Relaxed structures from a DFT study of CH3NC(CH3)(O)NCH3 adsorbed on Co(0001)

They can include metastable forms and reference structures, such as a clean host or a free molecule. Learned potentials proposed many of the starting structures, and made any amorphous part.

A slab (C4Co64H9N2O, net moment 103.5 μB), relaxed in rev-vdW-DF2 with the first 32 atoms held:
80
Lattice="9.913 0 0 -4.9565 8.5849 0 0 0 22.5" pbc="T T F"
Co 0 1.431 6
Co 2.478 1.431 6
Co 4.957 1.431 6
Co 7.435 1.431 6
Co -1.239 3.577 6
Co 1.239 3.577 6
Co 3.717 3.577 6
Co 6.196 3.577 6
Co -2.478 5.723 6
Co 0 5.723 6
Co 2.478 5.723 6
Co 4.957 5.723 6
Co -3.717 7.87 6
Co -1.239 7.87 6
Co 1.239 7.87 6
Co 3.717 7.87 6
Co 1.239 0.715 8.001
Co 3.717 0.715 8.001
Co 6.196 0.715 8.001
Co 8.674 0.715 8.001
Co 0 2.862 8.001
Co 2.478 2.862 8.001
Co 4.957 2.862 8.001
Co 7.435 2.862 8.001
Co -1.239 5.008 8.001
Co 1.239 5.008 8.001
Co 3.717 5.008 8.001
Co 6.196 5.008 8.001
Co -2.478 7.154 8.001
Co 0 7.154 8.001
Co 2.478 7.154 8.001
Co 4.957 7.154 8.001
Co -0.001 1.424 10.031
Co 2.481 1.417 10.023
Co 4.955 1.429 10.021
Co 7.442 1.433 10.025
Co -1.231 3.595 10.041
Co 1.239 3.565 10.005
Co 3.72 3.579 10.026
Co 6.201 3.577 10.029
Co -2.454 5.711 10.044
Co 2.479 5.736 10.04
Co 4.963 5.723 10.03
Co -3.72 7.866 10.024
Co 3.701 7.858 10.044
Co 0.013 5.73 10.102
Co -1.216 7.854 10.052
Co 1.234 7.853 10.077
Co 6.191 0.762 11.945
Co 2.506 2.817 11.944
Co -2.516 7.181 11.937
Co 1.232 0.708 11.968
Co 3.718 0.73 11.964
Co 8.671 0.72 11.962
Co -0.006 2.836 11.965
Co 4.969 2.868 11.962
Co 7.445 2.887 11.965
Co 1.306 4.898 11.952
Co 3.751 5.007 11.969
Co 6.194 5.005 11.959
Co 4.931 7.158 11.967
Co -1.232 5.021 12.092
Co 2.467 7.139 12.092
Co -0.043 7.215 12.257
N -0.7 6.062 13.697
N 1.299 7.209 13.694
O 1.323 4.841 13.82
H 6.712 0.662 14.09
H -2.688 6.699 14.094
C 0.698 5.94 14.309
C -1.73 6.546 14.629
C 1.396 8.344 14.623
H 5.388 0.013 15.093
H -1.461 7.502 15.109
H -1.921 5.791 15.411
H 2.137 8.129 15.413
C 0.741 5.869 15.832
H 0.254 4.933 16.139
H 1.796 5.814 16.134
H 0.262 6.709 16.347

A slab (C4Co64H9N2O, net moment 105 μB), relaxed in rev-vdW-DF2 with the first 32 atoms held:
80
Lattice="9.913 0 0 -4.9565 8.5849 0 0 0 22.5" pbc="T T F"
Co 0 1.431 6
Co 2.478 1.431 6
Co 4.957 1.431 6
Co 7.435 1.431 6
Co -1.239 3.577 6
Co 1.239 3.577 6
Co 3.717 3.577 6
Co 6.196 3.577 6
Co -2.478 5.723 6
Co 0 5.723 6
Co 2.478 5.723 6
Co 4.957 5.723 6
Co -3.717 7.87 6
Co -1.239 7.87 6
Co 1.239 7.87 6
Co 3.717 7.87 6
Co 1.239 0.715 8.001
Co 3.717 0.715 8.001
Co 6.196 0.715 8.001
Co 8.674 0.715 8.001
Co 0 2.862 8.001
Co 2.478 2.862 8.001
Co 4.957 2.862 8.001
Co 7.435 2.862 8.001
Co -1.239 5.008 8.001
Co 1.239 5.008 8.001
Co 3.717 5.008 8.001
Co 6.196 5.008 8.001
Co -2.478 7.154 8.001
Co 0 7.154 8.001
Co 2.478 7.154 8.001
Co 4.957 7.154 8.001
Co 2.487 1.427 10.033
Co 7.439 1.368 9.989
Co -1.182 3.604 9.989
Co 1.241 3.567 10.05
Co 6.148 3.605 9.969
Co 2.483 5.721 10.022
Co -3.709 7.864 10.033
Co -1.233 7.866 10.035
Co 3.727 7.873 10.049
Co -0.003 1.432 10.07
Co 4.976 1.427 10.084
Co 3.72 3.569 10.055
Co -2.465 5.708 10.084
Co -0.003 5.722 10.058
Co 4.965 5.726 10.055
Co 1.238 7.873 10.058
Co 7.42 2.87 11.689
Co 1.233 0.719 11.976
Co 3.722 0.707 11.984
Co 2.471 2.845 11.976
Co 1.268 5.015 11.963
Co 3.696 5.02 11.973
Co 2.487 7.126 11.962
Co -2.468 7.154 11.984
Co -0.006 7.158 11.982
Co 4.968 7.168 11.976
Co 6.22 0.708 12.136
Co 8.664 0.742 12.087
Co 4.921 2.832 12.07
Co -0.028 2.857 12.088
Co -1.221 4.991 12.136
Co 6.203 5.054 12.07
O 6.389 3.465 13.302
N 7.495 1.381 13.641
N -1.166 3.55 13.642
C 7.475 2.838 14.06
H 0.655 4.313 14.38
H 2.794 8.008 14.379
C 7.684 0.447 14.774
C -0.265 3.858 14.775
H 8.621 0.65 15.322
H 0.029 2.947 15.326
H 6.837 0.48 15.479
C 7.089 3.061 15.517
H -0.719 4.577 15.478
H 6.106 2.601 15.684
H 6.996 4.142 15.684
H 7.808 2.646 16.232

A slab (C4Co64H9N2O, net moment 104.8 μB), relaxed in rev-vdW-DF2 with the first 32 atoms held:
80
Lattice="9.913 0 0 -4.9565 8.5849 0 0 0 22.5" pbc="T T F"
Co 0 1.431 6
Co 2.478 1.431 6
Co 4.957 1.431 6
Co 7.435 1.431 6
Co -1.239 3.577 6
Co 1.239 3.577 6
Co 3.717 3.577 6
Co 6.196 3.577 6
Co -2.478 5.723 6
Co 0 5.723 6
Co 2.478 5.723 6
Co 4.957 5.723 6
Co -3.717 7.87 6
Co -1.239 7.87 6
Co 1.239 7.87 6
Co 3.717 7.87 6
Co 1.239 0.715 8.001
Co 3.717 0.715 8.001
Co 6.196 0.715 8.001
Co 8.674 0.715 8.001
Co 0 2.862 8.001
Co 2.478 2.862 8.001
Co 4.957 2.862 8.001
Co 7.435 2.862 8.001
Co -1.239 5.008 8.001
Co 1.239 5.008 8.001
Co 3.717 5.008 8.001
Co 6.196 5.008 8.001
Co -2.478 7.154 8.001
Co 0 7.154 8.001
Co 2.478 7.154 8.001
Co 4.957 7.154 8.001
Co 2.485 1.448 10.049
Co 4.974 1.436 10.018
Co 7.459 1.422 10.048
Co -1.233 3.571 10.008
Co 6.181 3.581 10.017
Co -2.482 5.713 10.014
Co 0.008 5.716 10.024
Co 2.483 5.721 10.032
Co 4.947 5.73 10.036
Co -3.72 7.861 10.023
Co -1.233 7.862 10.013
Co 1.248 7.872 10.027
Co 0.003 1.417 10.1
Co 1.249 3.556 10.052
Co 3.695 3.568 10.065
Co 3.725 7.887 10.084
Co 3.791 0.69 11.931
Co 7.372 2.896 11.924
Co -1.241 5.027 11.94
Co -2.42 7.109 11.939
Co 1.391 0.642 12.024
Co 6.217 0.701 11.964
Co -0.051 2.938 11.984
Co 4.943 2.866 11.964
Co 1.246 5.014 11.969
Co 3.697 4.994 11.982
Co 6.178 5.022 11.957
Co 0.027 7.144 11.962
Co 4.977 7.142 12.032
Co 2.47 7.15 11.971
Co 2.403 2.837 12.166
Co 8.615 0.806 12.253
O -4.877 8.558 13.46
N -0.55 2.167 13.685
N 1.792 1.6 13.757
H 3.85 1.341 14.135
C 0.451 1.242 14.217
H -2.024 3.592 14.158
C 2.882 1.135 14.629
C -1.307 2.936 14.68
H 2.838 0.051 14.843
H -0.64 3.59 15.271
H 8.028 2.293 15.364
H 2.894 1.691 15.584
C 0.314 0.896 15.687
H 0.97 0.054 15.931
H 9.195 0.585 15.888
H 0.57 1.749 16.332

A slab (C4Co64H9N2O, net moment 105.2 μB), relaxed in rev-vdW-DF2 with the first 32 atoms held:
80
Lattice="9.913 0 0 -4.9565 8.5849 0 0 0 22.5" pbc="T T F"
Co 0 1.431 6
Co 2.478 1.431 6
Co 4.957 1.431 6
Co 7.435 1.431 6
Co -1.239 3.577 6
Co 1.239 3.577 6
Co 3.717 3.577 6
Co 6.196 3.577 6
Co -2.478 5.723 6
Co 0 5.723 6
Co 2.478 5.723 6
Co 4.957 5.723 6
Co -3.717 7.87 6
Co -1.239 7.87 6
Co 1.239 7.87 6
Co 3.717 7.87 6
Co 1.239 0.715 8.001
Co 3.717 0.715 8.001
Co 6.196 0.715 8.001
Co 8.674 0.715 8.001
Co 0 2.862 8.001
Co 2.478 2.862 8.001
Co 4.957 2.862 8.001
Co 7.435 2.862 8.001
Co -1.239 5.008 8.001
Co 1.239 5.008 8.001
Co 3.717 5.008 8.001
Co 6.196 5.008 8.001
Co -2.478 7.154 8.001
Co 0 7.154 8.001
Co 2.478 7.154 8.001
Co 4.957 7.154 8.001
Co 4.964 1.425 10.022
Co 7.445 1.426 10.023
Co -1.224 3.569 10.037
Co 3.716 3.568 10.036
Co 6.202 3.578 10.02
Co -2.476 5.724 10.023
Co 0.014 5.709 10.038
Co 2.479 5.708 10.037
Co 4.968 5.723 10.021
Co -1.233 7.86 10.027
Co 1.247 7.86 10.018
Co 3.727 7.863 10.026
Co 0.03 1.436 10.095
Co 2.465 1.434 10.093
Co 1.246 3.558 10.083
Co -3.709 7.894 10.065
Co 6.203 0.7 11.942
Co 2.48 7.142 11.95
Co 3.737 0.688 11.955
Co 8.671 0.691 11.954
Co 5.001 2.859 11.95
Co 7.403 2.861 11.95
Co -1.267 5.025 11.955
Co 1.244 5.027 12.019
Co 3.756 5.023 11.953
Co 6.2 5.007 11.971
Co -2.468 7.131 11.968
Co 0.013 7.142 11.95
Co 4.96 7.133 11.966
Co -0.132 2.872 12.117
Co 2.621 2.867 12.113
Co 1.246 0.623 12.272
O 1.255 3.581 13.453
N 0.087 1.6 13.681
N 2.41 1.592 13.679
H 4.129 0.456 14.17
H 8.281 0.471 14.185
C 1.252 2.34 14.206
C 3.325 1.022 14.675
C 9.094 1.028 14.685
H 2.803 0.313 15.341
H 9.62 0.31 15.339
H 3.811 1.81 15.277
H 8.62 1.813 15.299
C 1.258 2.69 15.678
H 0.372 3.302 15.895
H 2.15 3.293 15.89
H 1.255 1.806 16.329

A slab (C4Co64H9N2O, net moment 104.8 μB), relaxed in rev-vdW-DF2 with the first 32 atoms held:
80
Lattice="9.913 0 0 -4.9565 8.5849 0 0 0 22.5" pbc="T T F"
Co 0 1.431 6
Co 2.478 1.431 6
Co 4.957 1.431 6
Co 7.435 1.431 6
Co -1.239 3.577 6
Co 1.239 3.577 6
Co 3.717 3.577 6
Co 6.196 3.577 6
Co -2.478 5.723 6
Co 0 5.723 6
Co 2.478 5.723 6
Co 4.957 5.723 6
Co -3.717 7.87 6
Co -1.239 7.87 6
Co 1.239 7.87 6
Co 3.717 7.87 6
Co 1.239 0.715 8.001
Co 3.717 0.715 8.001
Co 6.196 0.715 8.001
Co 8.674 0.715 8.001
Co 0 2.862 8.001
Co 2.478 2.862 8.001
Co 4.957 2.862 8.001
Co 7.435 2.862 8.001
Co -1.239 5.008 8.001
Co 1.239 5.008 8.001
Co 3.717 5.008 8.001
Co 6.196 5.008 8.001
Co -2.478 7.154 8.001
Co 0 7.154 8.001
Co 2.478 7.154 8.001
Co 4.957 7.154 8.001
Co 0.019 1.425 10.036
Co 7.449 1.43 10.022
Co -1.242 3.571 10.034
Co 1.235 3.568 10.009
Co -2.48 5.716 10.035
Co -0.007 5.72 10.019
Co 2.486 5.711 10.017
Co 4.967 5.718 10.03
Co -1.238 7.878 10.041
Co 1.244 7.859 10.018
Co 3.727 7.863 10.024
Co 2.493 1.439 10.103
Co 4.95 1.432 10.077
Co 3.729 3.553 10.054
Co 6.179 3.558 10.054
Co -3.707 7.881 10.053
Co 6.252 0.682 11.943
Co 1.227 5.05 11.935
Co 8.702 0.702 11.956
Co -0.025 2.869 11.969
Co 7.442 2.853 11.966
Co 2.402 2.984 12.029
Co -1.242 5.001 11.973
Co 3.74 5.022 11.956
Co 6.187 4.979 11.98
Co -2.465 7.106 11.97
Co 0.03 7.124 11.951
Co 2.501 7.147 11.956
Co 4.956 7.139 11.963
Co 3.797 0.629 12.133
Co 1.227 0.697 12.066
Co 4.934 2.85 12.138
O 2.452 0.553 13.587
N 4.458 1.706 13.729
N 2.383 2.878 13.87
H 6.469 1.145 14.077
C 3.059 1.679 14.293
H 1.682 4.782 14.367
C 5.497 1.166 14.614
C 2.191 3.932 14.846
H 5.282 0.14 14.96
H 3.156 4.305 15.247
H 5.652 1.82 15.492
H 1.565 3.605 15.695
C 2.952 1.375 15.779
H 3.365 0.382 15.986
H 1.887 1.362 16.05
H 3.47 2.12 16.398
